Relaxed crystal structures

CoFeO(PO4) (C2/c), relaxed in r2SCAN+U:
{"group": "C2/c", "cell": {"a": 7.614, "b": 7.597, "c": 7.265, "beta": 122.64}, "sites": [["Co", "4b", 0, 0.5, 0], ["Fe", "4c", 0.25, 0.25, 0], ["P", "4e", 0, 0.1269, 0.25], ["O", "4e", 0, 0.6438, 0.25], ["O", "8f", 0.1864, 0.0081, 0.4024], ["O", "8f", 0.0664, 0.247, 0.128]]}

Co2O(PO4) (C2/c), relaxed in r2SCAN+U:
{"group": "C2/c", "cell": {"a": 7.55, "b": 7.575, "c": 7.285, "beta": 123.73}, "sites": [["Co", "4b", 0, 0.5, 0], ["Co", "4c", 0.25, 0.25, 0], ["P", "4e", 0, 0.131, 0.25], ["O", "4e", 0, 0.6549, 0.25], ["O", "8f", 0.1895, 0.0114, 0.4073], ["O", "8f", 0.0713, 0.2522, 0.1336]]}

CoNbO4 (P-421m), relaxed in r2SCAN+U:
{"group": "P-42_1m", "cell": {"a": 4.586, "c": 5.85}, "sites": [["Co", "2c", 0, 0.5, 0.1202], ["Nb", "2c", 0, 0.5, 0.6479], ["O", "4e", 0.2929, 0.7929, 0.1241], ["O", "4e", 0.3106, 0.8106, 0.6323]]}

CoVO(PO4) (C2/c), relaxed in r2SCAN+U:
{"group": "C2/c", "cell": {"a": 7.53, "b": 7.694, "c": 7.202, "beta": 122.04}, "sites": [["Co", "4b", 0, 0.5, 0], ["V", "4c", 0.25, 0.25, 0], ["P", "4e", 0, 0.1258, 0.25], ["O", "4e", 0, 0.6429, 0.25], ["O", "8f", 0.1862, 0.0097, 0.4051], ["O", "8f", 0.0717, 0.2469, 0.1318]]}
